Relaxed structures: F-43m ZnS(111)A on Pnma BaSi2O5(100)

8 cells of ZnS(111)A on 3 of BaSi2O5(100), with [10-1] along [010]; the film is strained by +4.5% and +0.8% in the plane and −1.5% along its normal. The learned potential PET-MAD placed the film on the substrate, for up to three pairs of terminations. DFT then relaxed up to 6 Å on each side of the interface, with the rest of the substrate held and the rest of the film rigid, and the same atoms of each slab alone.

The interface (18 Ba, 90 O, 64 S, 36 Si and 64 Zn atoms), relaxed in r2SCAN+rVV10:
272
Lattice="0 7.658 0 -13.742 0 0 0 0 57.6" pbc="T T F"
Ba -10.48 1.917 7.111
Ba -5.899 1.917 7.111
Ba -1.319 1.917 7.111
O -12.558 0.407 7.457
O -7.978 0.407 7.457
O -3.397 0.407 7.457
O -12.557 3.424 7.46
O -7.977 3.424 7.46
O -3.396 3.424 7.46
O -13.538 5.745 8.432
O -8.957 5.745 8.432
O -4.376 5.745 8.432
Si -13.089 4.213 8.714
Si -8.508 4.213 8.714
Si -3.928 4.213 8.714
Si -13.089 7.277 8.713
Si -8.508 7.277 8.713
Si -3.927 7.277 8.713
O -9.861 0.405 9.242
O -5.281 0.405 9.242
O -0.7 0.405 9.242
O -9.865 3.428 9.241
O -5.284 3.428 9.241
O -0.703 3.428 9.241
O -12.154 4.273 10.065
O -7.573 4.273 10.065
O -2.992 4.273 10.065
O -12.15 7.214 10.062
O -7.569 7.214 10.062
O -2.988 7.214 10.062
Si -10.821 0.359 10.565
Si -6.241 0.359 10.565
Si -1.66 0.359 10.565
Si -10.823 3.472 10.565
Si -6.242 3.472 10.565
Si -1.661 3.472 10.565
O -11.264 1.915 10.845
O -6.683 1.915 10.845
O -2.103 1.915 10.845
O -10.244 4.107 11.885
O -5.664 4.107 11.885
O -1.083 4.107 11.885
O -10.244 7.38 11.885
O -5.664 7.38 11.885
O -1.083 7.38 11.885
Ba -12.746 5.743 12.456
Ba -8.165 5.743 12.456
Ba -3.584 5.743 12.456
Ba -10.158 1.914 13.631
Ba -5.577 1.914 13.631
Ba -0.996 1.914 13.631
O -12.659 0.278 14.201
O -8.078 0.278 14.201
O -3.498 0.278 14.201
O -12.659 3.551 14.201
O -8.078 3.551 14.201
O -3.498 3.551 14.201
O -11.594 5.743 15.223
O -7.013 5.743 15.223
O -2.433 5.743 15.223
Si -12.073 4.201 15.517
Si -7.493 4.201 15.517
Si -2.912 4.201 15.517
Si -12.073 7.286 15.517
Si -7.493 7.286 15.517
Si -2.912 7.286 15.517
O -10.752 0.453 16.013
O -6.171 0.453 16.013
O -1.591 0.453 16.013
O -10.752 3.376 16.013
O -6.171 3.376 16.013
O -1.591 3.376 16.013
O -13.042 4.282 16.833
O -8.462 4.282 16.833
O -3.881 4.282 16.833
O -13.042 7.205 16.833
O -8.462 7.205 16.833
O -3.881 7.205 16.833
Si -9.783 0.372 17.329
Si -5.202 0.372 17.329
Si -0.622 0.372 17.329
Si -9.783 3.457 17.329
Si -5.202 3.457 17.329
Si -0.622 3.457 17.329
O -9.304 1.914 17.623
O -4.723 1.914 17.623
O -0.142 1.914 17.623
O -10.369 4.107 18.645
O -5.788 4.107 18.645
O -1.207 4.107 18.645
O -10.369 7.38 18.645
O -5.788 7.38 18.645
O -1.207 7.38 18.645
Ba -12.448 5.743 19.215
Ba -7.867 5.743 19.215
Ba -3.287 5.743 19.215
Ba -10.455 1.914 20.39
Ba -5.875 1.914 20.39
Ba -1.294 1.914 20.39
O -7.94 0.285 20.841
O -12.737 0.338 20.868
O -12.662 3.53 20.866
O -7.805 3.574 20.929
O -3.289 0.132 21.096
O -3.423 3.49 21.282
O -13.66 5.746 21.93
O -8.969 5.729 21.878
Si -13.141 4.206 22.209
Si -8.442 4.208 22.224
Si -13.224 7.311 22.206
Si -8.526 7.288 22.151
O -4.391 5.713 22.339
Si -3.905 7.274 22.458
O -9.85 0.471 22.596
Si -3.868 4.186 22.632
O -9.759 3.352 22.65
O -5.24 0.502 22.823
O -0.762 0.417 22.869
O -0.607 3.358 22.904
O -5.095 3.421 23.392
O -12.022 4.363 23.372
O -12.134 7.285 23.403
O -7.571 7.186 23.451
O -7.523 4.296 23.569
O -3.004 7.296 23.844
Si -10.818 0.464 23.918
Si -10.759 3.481 23.944
O -2.764 4.336 23.866
Si -6.298 0.356 24.068
O -11.325 1.98 24.153
Si -1.621 0.404 24.265
O -6.914 1.837 24.333
Si -6.409 3.368 24.341
Si -1.46 3.432 24.304
O -2.02 1.938 24.599
O -10.225 4.264 25.192
O -10.269 7.358 25.167
O -5.826 7.221 25.344
O -0.935 7.352 25.525
O -0.711 4.041 25.573
Ba -12.423 5.828 25.559
Ba -8.313 5.875 25.727
O -6.247 3.958 25.821
Ba -3.96 5.645 26.021
Zn -0.742 0.207 27.455
Zn -0.46 3.518 27.542
Zn -7.027 3.64 27.753
S -12.933 1.673 28.078
Zn -3.728 1.667 28.203
S -9.312 3.466 28.256
S -2.681 3.639 28.287
S -6.024 1.669 28.42
S -2.729 7.33 28.371
S -9.567 7.433 28.401
Zn -10.553 5.335 28.451
S -12.911 5.419 28.452
S -6.013 5.592 28.458
Zn -7.31 7.425 28.482
Zn -12.892 1.651 30.425
Zn -9.367 3.503 30.58
Zn -2.542 3.576 30.619
Zn -9.498 7.371 30.732
Zn -2.535 7.396 30.704
Zn -5.99 1.679 30.795
Zn -12.88 5.431 30.767
Zn -6 5.474 30.758
S -8.256 1.61 31.422
S -1.376 1.663 31.376
S -11.664 3.501 31.366
S -4.803 3.577 31.422
S -8.278 5.453 31.433
S -1.405 5.468 31.416
S -11.753 7.407 31.397
S -4.812 7.404 31.43
Zn -8.23 1.639 33.738
Zn -1.359 1.639 33.738
Zn -11.666 3.553 33.738
Zn -4.795 3.553 33.738
Zn -8.23 5.468 33.738
Zn -1.359 5.468 33.738
Zn -11.666 7.382 33.738
Zn -4.795 7.382 33.738
S -10.499 1.639 34.46
S -3.628 1.639 34.46
S -7.064 3.554 34.46
S -0.193 3.554 34.46
S -10.499 5.468 34.46
S -3.628 5.468 34.46
S -7.064 7.383 34.46
S -0.193 7.383 34.46
Zn -10.521 1.639 36.791
Zn -3.65 1.639 36.791
Zn -7.085 3.553 36.791
Zn -0.214 3.553 36.791
Zn -10.521 5.468 36.791
Zn -3.65 5.468 36.791
Zn -7.085 7.382 36.791
Zn -0.214 7.382 36.791
S -12.789 1.639 37.513
S -5.918 1.639 37.513
S -9.354 3.554 37.513
S -2.483 3.554 37.513
S -12.789 5.468 37.513
S -5.918 5.468 37.513
S -9.354 7.383 37.513
S -2.483 7.383 37.513
Zn -12.811 1.639 39.845
Zn -5.94 1.639 39.845
Zn -9.376 3.553 39.845
Zn -2.505 3.553 39.845
Zn -12.811 5.468 39.845
Zn -5.94 5.468 39.845
Zn -9.376 7.382 39.845
Zn -2.505 7.382 39.845
S -8.209 1.639 40.567
S -1.338 1.639 40.567
S -11.644 3.554 40.567
S -4.773 3.554 40.567
S -8.209 5.468 40.567
S -1.338 5.468 40.567
S -11.644 7.383 40.567
S -4.773 7.383 40.567
Zn -8.23 1.639 42.898
Zn -1.359 1.639 42.898
Zn -11.666 3.553 42.898
Zn -4.795 3.553 42.898
Zn -8.23 5.468 42.898
Zn -1.359 5.468 42.898
Zn -11.666 7.382 42.898
Zn -4.795 7.382 42.898
S -10.499 1.639 43.62
S -3.628 1.639 43.62
S -7.064 3.554 43.62
S -0.193 3.554 43.62
S -10.499 5.468 43.62
S -3.628 5.468 43.62
S -7.064 7.383 43.62
S -0.193 7.383 43.62
Zn -10.477 1.646 45.945
Zn -7.028 3.544 45.95
Zn -0.156 3.574 45.949
Zn -3.606 5.475 45.945
Zn -7.027 7.403 45.949
Zn -0.157 7.373 45.95
Zn -3.632 1.644 45.952
Zn -10.504 5.473 45.952
S -12.741 1.644 46.618
S -9.3 3.567 46.608
S -2.428 3.553 46.601
S -5.87 5.473 46.618
S -9.299 7.382 46.601
S -2.429 7.396 46.608
S -5.874 1.644 46.809
S -12.745 5.473 46.809
Zn -12.873 1.651 48.934
Zn -2.304 3.411 48.899
Zn -9.175 3.721 48.91
Zn -6.002 5.481 48.934
Zn -9.175 7.24 48.899
Zn -2.304 7.55 48.91
Zn -5.848 1.648 49.206
Zn -12.719 5.477 49.206
S -4.618 3.633 49.743
S -11.489 7.462 49.743
S -8.222 1.65 49.767
S -11.49 3.495 49.754
S -1.351 5.479 49.767
S -4.619 7.324 49.754
S -1.224 1.652 49.852
S -8.095 5.481 49.852
Zn -10.387 1.648 50.491
Zn -3.516 5.477 50.491

The strained slab of F-43m ZnS(111)A alone (64 S and 64 Zn atoms), relaxed in r2SCAN+rVV10:
128
Lattice="0 7.658 0 -13.742 0 0 0 0 35.84" pbc="T T F"
Zn -3.623 1.635 6.79
Zn -0.398 3.445 6.795
Zn -7.27 3.66 6.798
Zn -10.494 5.464 6.79
Zn -7.269 7.274 6.795
Zn -0.399 7.489 6.797
S -12.815 1.637 6.874
S -6.021 1.636 6.913
S -9.507 3.443 6.882
S -2.636 3.656 6.882
S -12.892 5.465 6.913
S -5.944 5.466 6.874
S -2.636 7.272 6.882
S -9.507 7.485 6.882
Zn -12.85 1.634 9.199
Zn -9.437 3.536 9.205
Zn -2.564 3.558 9.206
Zn -5.979 5.463 9.199
Zn -9.435 7.386 9.206
Zn -2.566 7.365 9.205
Zn -5.994 1.634 9.295
Zn -12.865 5.463 9.295
S -8.259 1.632 9.973
S -1.389 1.632 9.968
S -11.693 3.544 9.971
S -4.821 3.551 9.971
S -8.26 5.461 9.968
S -1.388 5.461 9.973
S -11.692 7.38 9.971
S -4.822 7.373 9.971
Zn -8.232 1.634 12.297
Zn -1.361 1.634 12.297
Zn -11.668 3.548 12.297
Zn -4.796 3.548 12.297
Zn -8.232 5.463 12.297
Zn -1.361 5.463 12.297
Zn -11.668 7.377 12.297
Zn -4.796 7.377 12.297
S -10.501 1.634 13.019
S -3.63 1.634 13.019
S -7.065 3.548 13.019
S -0.194 3.548 13.019
S -10.501 5.463 13.019
S -3.63 5.463 13.019
S -7.065 7.378 13.019
S -0.194 7.378 13.019
Zn -10.522 1.634 15.351
Zn -3.651 1.634 15.351
Zn -7.087 3.548 15.351
Zn -0.216 3.548 15.351
Zn -10.522 5.463 15.351
Zn -3.651 5.463 15.351
Zn -7.087 7.377 15.351
Zn -0.216 7.377 15.351
S -12.791 1.634 16.072
S -5.92 1.634 16.072
S -9.355 3.548 16.072
S -2.484 3.548 16.072
S -12.791 5.463 16.072
S -5.92 5.463 16.072
S -9.355 7.378 16.072
S -2.484 7.378 16.072
Zn -12.813 1.634 18.404
Zn -5.942 1.634 18.404
Zn -9.377 3.548 18.404
Zn -2.506 3.548 18.404
Zn -12.813 5.463 18.404
Zn -5.942 5.463 18.404
Zn -9.377 7.377 18.404
Zn -2.506 7.377 18.404
S -8.21 1.634 19.126
S -1.339 1.634 19.126
S -11.646 3.548 19.126
S -4.775 3.548 19.126
S -8.21 5.463 19.126
S -1.339 5.463 19.126
S -11.646 7.378 19.126
S -4.775 7.378 19.126
Zn -8.232 1.634 21.457
Zn -1.361 1.634 21.457
Zn -11.668 3.548 21.457
Zn -4.796 3.548 21.457
Zn -8.232 5.463 21.457
Zn -1.361 5.463 21.457
Zn -11.668 7.377 21.457
Zn -4.796 7.377 21.457
S -10.501 1.634 22.179
S -3.63 1.634 22.179
S -7.065 3.548 22.179
S -0.194 3.548 22.179
S -10.501 5.463 22.179
S -3.63 5.463 22.179
S -7.065 7.378 22.179
S -0.194 7.378 22.179
Zn -10.479 1.64 24.505
Zn -3.634 1.639 24.511
Zn -7.029 3.538 24.509
Zn -0.158 3.569 24.509
Zn -10.505 5.468 24.511
Zn -3.608 5.469 24.505
Zn -7.029 7.398 24.509
Zn -0.159 7.367 24.509
S -12.742 1.639 25.178
S -2.43 3.548 25.16
S -9.301 3.562 25.167
S -5.871 5.468 25.178
S -9.301 7.377 25.16
S -2.43 7.391 25.167
S -5.876 1.639 25.368
S -12.747 5.468 25.368
Zn -12.874 1.646 27.493
Zn -2.305 3.405 27.459
Zn -9.177 3.716 27.469
Zn -6.003 5.475 27.493
Zn -9.176 7.234 27.459
Zn -2.306 7.544 27.469
Zn -5.85 1.643 27.765
Zn -12.721 5.472 27.765
S -8.224 1.644 28.326
S -11.491 3.49 28.313
S -4.619 3.628 28.302
S -1.353 5.473 28.326
S -4.62 7.319 28.313
S -11.49 7.457 28.302
S -1.226 1.647 28.411
S -8.097 5.476 28.411
Zn -10.388 1.643 29.05
Zn -3.517 5.472 29.05

The interface (18 Ba, 90 O, 64 S, 36 Si and 64 Zn atoms), relaxed in r2SCAN+rVV10:
272
Lattice="0 7.658 0 -13.742 0 0 0 0 60.48" pbc="T T F"
Ba -10.48 1.917 7.468
Ba -5.899 1.917 7.468
Ba -1.319 1.917 7.468
O -12.558 0.407 7.814
O -7.978 0.407 7.814
O -3.397 0.407 7.814
O -12.557 3.424 7.817
O -7.977 3.424 7.817
O -3.396 3.424 7.817
O -13.538 5.745 8.789
O -8.957 5.745 8.789
O -4.376 5.745 8.789
Si -13.089 4.213 9.072
Si -8.508 4.213 9.072
Si -3.928 4.213 9.072
Si -13.089 7.277 9.07
Si -8.508 7.277 9.07
Si -3.927 7.277 9.07
O -9.861 0.405 9.599
O -5.281 0.405 9.599
O -0.7 0.405 9.599
O -9.865 3.428 9.598
O -5.284 3.428 9.598
O -0.703 3.428 9.598
O -12.154 4.273 10.422
O -7.573 4.273 10.422
O -2.992 4.273 10.422
O -12.15 7.214 10.419
O -7.569 7.214 10.419
O -2.988 7.214 10.419
Si -10.821 0.359 10.922
Si -6.241 0.359 10.922
Si -1.66 0.359 10.922
Si -10.823 3.472 10.922
Si -6.242 3.472 10.922
Si -1.661 3.472 10.922
O -11.264 1.915 11.202
O -6.683 1.915 11.202
O -2.103 1.915 11.202
O -10.244 4.107 12.242
O -5.664 4.107 12.242
O -1.083 4.107 12.242
O -10.244 7.38 12.242
O -5.664 7.38 12.242
O -1.083 7.38 12.242
Ba -12.746 5.743 12.813
Ba -8.165 5.743 12.813
Ba -3.584 5.743 12.813
Ba -10.158 1.914 13.988
Ba -5.577 1.914 13.988
Ba -0.996 1.914 13.988
O -12.659 0.278 14.558
O -8.078 0.278 14.558
O -3.498 0.278 14.558
O -12.659 3.551 14.558
O -8.078 3.551 14.558
O -3.498 3.551 14.558
O -11.594 5.743 15.58
O -7.013 5.743 15.58
O -2.433 5.743 15.58
Si -12.073 4.201 15.874
Si -7.493 4.201 15.874
Si -2.912 4.201 15.874
Si -12.073 7.286 15.874
Si -7.493 7.286 15.874
Si -2.912 7.286 15.874
O -10.752 0.453 16.37
O -6.171 0.453 16.37
O -1.591 0.453 16.37
O -10.752 3.376 16.37
O -6.171 3.376 16.37
O -1.591 3.376 16.37
O -13.042 4.282 17.19
O -8.462 4.282 17.19
O -3.881 4.282 17.19
O -13.042 7.205 17.19
O -8.462 7.205 17.19
O -3.881 7.205 17.19
Si -9.783 0.372 17.686
Si -5.202 0.372 17.686
Si -0.622 0.372 17.686
Si -9.783 3.457 17.686
Si -5.202 3.457 17.686
Si -0.622 3.457 17.686
O -9.304 1.914 17.98
O -4.723 1.914 17.98
O -0.142 1.914 17.98
O -10.369 4.107 19.002
O -5.788 4.107 19.002
O -1.207 4.107 19.002
O -10.369 7.38 19.002
O -5.788 7.38 19.002
O -1.207 7.38 19.002
Ba -12.448 5.743 19.572
Ba -7.867 5.743 19.572
Ba -3.287 5.743 19.572
Ba -10.455 1.914 20.747
Ba -5.875 1.914 20.747
Ba -1.294 1.914 20.747
O -12.553 0.277 21.316
O -7.971 0.278 21.312
O -3.4 0.281 21.32
O -12.567 3.54 21.308
O -7.981 3.542 21.3
O -3.405 3.54 21.316
O -9.011 5.739 22.348
O -13.588 5.739 22.358
O -4.407 5.739 22.385
Si -13.136 4.183 22.632
Si -8.559 4.183 22.62
Si -3.968 4.178 22.645
Si -13.123 7.291 22.639
Si -8.548 7.29 22.631
Si -3.959 7.298 22.65
O -9.867 0.447 23.14
O -9.883 3.367 23.117
O -5.301 3.377 23.147
O -0.714 3.371 23.142
O -5.286 0.442 23.163
O -0.695 0.451 23.156
O -12.163 4.239 23.946
O -7.599 4.239 23.942
O -7.581 7.219 23.948
O -2.999 4.213 23.963
O -12.147 7.218 23.951
O -2.981 7.249 23.96
Si -10.814 0.379 24.478
Si -6.25 0.379 24.49
Si -1.633 0.38 24.502
Si -10.821 3.428 24.463
Si -6.26 3.434 24.479
Si -1.643 3.432 24.495
O -11.298 1.904 24.752
O -6.735 1.906 24.753
O -2.1 1.905 24.8
O -10.269 4.204 25.72
O -5.741 4.213 25.749
O -1.097 4.221 25.748
O -10.271 7.27 25.746
O -5.731 7.269 25.768
O -1.09 7.254 25.759
Ba -12.744 5.722 26.093
Ba -8.222 5.724 26.078
Ba -3.648 5.73 26.055
S -10.843 5.266 29.176
S -3.965 5.221 29.268
Zn -9.837 3.647 30.589
Zn -9.833 6.843 30.63
Zn -2.936 3.61 30.654
Zn -12.696 5.234 30.728
Zn -2.944 6.819 30.672
Zn -5.848 5.215 30.752
S -8.757 1.396 31.212
S -1.879 1.389 31.235
Zn -13.362 1.403 31.264
Zn -6.497 1.388 31.265
S -8.248 5.222 31.405
S -1.349 5.216 31.43
S -12.002 3.191 31.579
S -5.141 3.174 31.602
S -12.015 7.27 31.604
S -5.149 7.257 31.61
Zn -8.619 1.385 33.651
Zn -1.745 1.383 33.669
Zn -8.457 5.211 33.731
Zn -1.58 5.209 33.746
Zn -11.985 3.301 33.888
Zn -5.121 3.296 33.902
Zn -11.992 7.13 33.905
Zn -5.124 7.126 33.908
S -7.405 3.259 34.517
S -0.524 3.256 34.52
S -10.766 5.215 34.506
S -3.894 5.211 34.51
S -7.409 7.165 34.518
S -0.531 7.165 34.524
S -10.796 1.387 34.553
S -3.926 1.383 34.558
Zn -10.775 1.383 36.857
Zn -3.904 1.383 36.857
Zn -7.339 3.298 36.857
Zn -0.468 3.298 36.857
Zn -10.775 5.212 36.857
Zn -3.904 5.212 36.857
Zn -7.339 7.127 36.857
Zn -0.468 7.127 36.857
S -13.043 1.384 37.579
S -6.172 1.384 37.579
S -9.608 3.298 37.579
S -2.737 3.298 37.579
S -13.043 5.213 37.579
S -6.172 5.213 37.579
S -9.608 7.127 37.579
S -2.737 7.127 37.579
Zn -13.065 1.383 39.911
Zn -6.194 1.383 39.911
Zn -9.629 3.298 39.911
Zn -2.758 3.298 39.911
Zn -13.065 5.212 39.911
Zn -6.194 5.212 39.911
Zn -9.629 7.127 39.911
Zn -2.758 7.127 39.911
S -8.462 1.384 40.632
S -1.591 1.384 40.632
S -11.898 3.298 40.632
S -5.027 3.298 40.632
S -8.462 5.213 40.632
S -1.591 5.213 40.632
S -11.898 7.127 40.632
S -5.027 7.127 40.632
Zn -8.484 1.383 42.964
Zn -1.613 1.383 42.964
Zn -11.92 3.298 42.964
Zn -5.049 3.298 42.964
Zn -8.484 5.212 42.964
Zn -1.613 5.212 42.964
Zn -11.92 7.127 42.964
Zn -5.049 7.127 42.964
S -10.753 1.384 43.686
S -3.882 1.384 43.686
S -7.317 3.298 43.686
S -0.446 3.298 43.686
S -10.753 5.213 43.686
S -3.882 5.213 43.686
S -7.317 7.127 43.686
S -0.446 7.127 43.686
Zn -10.775 1.383 46.017
Zn -3.904 1.383 46.017
Zn -7.339 3.298 46.017
Zn -0.468 3.298 46.017
Zn -10.775 5.212 46.017
Zn -3.904 5.212 46.017
Zn -7.339 7.127 46.017
Zn -0.468 7.127 46.017
S -13.043 1.384 46.739
S -6.172 1.384 46.739
S -9.608 3.298 46.739
S -2.737 3.298 46.739
S -13.043 5.213 46.739
S -6.172 5.213 46.739
S -9.608 7.127 46.739
S -2.737 7.127 46.739
Zn -13.008 1.406 49.079
Zn -6.137 1.374 49.079
Zn -9.608 3.304 49.075
Zn -2.707 3.304 49.055
Zn -13.008 5.203 49.079
Zn -6.137 5.235 49.079
Zn -9.578 7.133 49.055
Zn -2.737 7.133 49.075
S -8.405 1.407 49.799
S -1.534 1.373 49.797
S -11.846 3.305 49.773
S -4.984 3.305 49.804
S -8.405 5.202 49.797
S -1.534 5.236 49.799
S -11.855 7.134 49.804
S -4.975 7.134 49.773
Zn -8.632 0.996 52.07
Zn -1.761 1.794 52.068
Zn -11.83 3.313 52.125
Zn -4.442 3.312 52.053
Zn -1.761 4.825 52.07
Zn -8.632 5.623 52.068
Zn -11.313 7.141 52.053
Zn -4.959 7.142 52.125
S -10.663 1.437 52.944
S -3.794 1.359 52.947
S -0.331 3.309 52.931
S -10.665 5.188 52.947
S -3.792 5.266 52.944
S -7.202 7.138 52.931

The strained slab of F-43m ZnS(111)A alone (64 S and 64 Zn atoms), relaxed in r2SCAN+rVV10:
128
Lattice="0 7.658 0 -13.742 0 0 0 0 38.4" pbc="T T F"
S -10.84 5.183 7.332
S -3.969 5.181 7.332
Zn -9.824 3.603 8.77
Zn -2.952 3.602 8.77
Zn -12.694 5.175 8.849
Zn -5.824 5.174 8.848
Zn -9.818 6.757 8.777
Zn -2.948 6.756 8.776
Zn -13.353 1.344 9.437
S -8.738 1.341 9.363
Zn -6.482 1.342 9.435
S -1.868 1.341 9.364
S -8.219 5.171 9.547
S -1.347 5.172 9.547
S -11.995 3.138 9.723
S -5.125 3.138 9.722
S -11.996 7.208 9.729
S -5.126 7.207 9.727
Zn -8.6 1.34 11.789
Zn -1.73 1.34 11.789
Zn -8.439 5.168 11.866
Zn -1.568 5.169 11.865
Zn -11.969 3.256 12.024
Zn -5.098 3.257 12.023
Zn -11.972 7.084 12.028
Zn -5.101 7.083 12.027
S -7.381 3.215 12.643
S -0.511 3.215 12.642
S -10.746 5.17 12.632
S -3.874 5.17 12.632
S -7.384 7.123 12.643
S -0.513 7.123 12.644
S -10.78 1.341 12.68
S -3.911 1.341 12.68
Zn -10.76 1.341 14.978
Zn -3.889 1.341 14.978
Zn -7.325 3.255 14.978
Zn -0.454 3.255 14.978
Zn -10.76 5.17 14.978
Zn -3.889 5.17 14.978
Zn -7.325 7.084 14.978
Zn -0.454 7.084 14.978
S -13.029 1.341 15.7
S -6.158 1.341 15.7
S -9.593 3.256 15.7
S -2.722 3.256 15.7
S -13.029 5.17 15.7
S -6.158 5.17 15.7
S -9.593 7.085 15.7
S -2.722 7.085 15.7
Zn -13.051 1.341 18.032
Zn -6.18 1.341 18.032
Zn -9.615 3.255 18.032
Zn -2.744 3.255 18.032
Zn -13.051 5.17 18.032
Zn -6.18 5.17 18.032
Zn -9.615 7.084 18.032
Zn -2.744 7.084 18.032
S -8.448 1.341 18.754
S -1.577 1.341 18.754
S -11.884 3.256 18.754
S -5.013 3.256 18.754
S -8.448 5.17 18.754
S -1.577 5.17 18.754
S -11.884 7.085 18.754
S -5.013 7.085 18.754
Zn -8.47 1.341 21.085
Zn -1.599 1.341 21.085
Zn -11.905 3.255 21.085
Zn -5.035 3.255 21.085
Zn -8.47 5.17 21.085
Zn -1.599 5.17 21.085
Zn -11.905 7.084 21.085
Zn -5.035 7.084 21.085
S -10.738 1.341 21.807
S -3.867 1.341 21.807
S -7.303 3.256 21.807
S -0.432 3.256 21.807
S -10.738 5.17 21.807
S -3.867 5.17 21.807
S -7.303 7.085 21.807
S -0.432 7.085 21.807
Zn -10.76 1.341 24.139
Zn -3.889 1.341 24.139
Zn -7.325 3.255 24.139
Zn -0.454 3.255 24.139
Zn -10.76 5.17 24.139
Zn -3.889 5.17 24.139
Zn -7.325 7.084 24.139
Zn -0.454 7.084 24.139
S -13.029 1.341 24.86
S -6.158 1.341 24.86
S -9.593 3.256 24.86
S -2.722 3.256 24.86
S -13.029 5.17 24.86
S -6.158 5.17 24.86
S -9.593 7.085 24.86
S -2.722 7.085 24.86
Zn -6.123 1.331 27.2
Zn -12.993 1.364 27.2
Zn -9.594 3.261 27.196
Zn -2.693 3.261 27.176
Zn -12.994 5.16 27.2
Zn -6.122 5.193 27.2
Zn -9.563 7.09 27.176
Zn -2.723 7.09 27.196
S -1.519 1.331 27.919
S -8.39 1.364 27.92
S -11.832 3.263 27.894
S -4.97 3.263 27.925
S -8.39 5.16 27.919
S -1.52 5.193 27.92
S -11.841 7.092 27.925
S -4.961 7.092 27.894
Zn -8.617 0.953 30.191
Zn -1.747 1.751 30.189
Zn -11.816 3.271 30.246
Zn -4.428 3.27 30.174
Zn -1.746 4.782 30.191
Zn -8.618 5.58 30.189
Zn -11.299 7.099 30.174
Zn -4.944 7.099 30.246
S -3.78 1.317 31.068
S -10.649 1.395 31.065
S -0.317 3.267 31.052
S -10.651 5.146 31.068
S -3.778 5.224 31.065
S -7.188 7.095 31.052
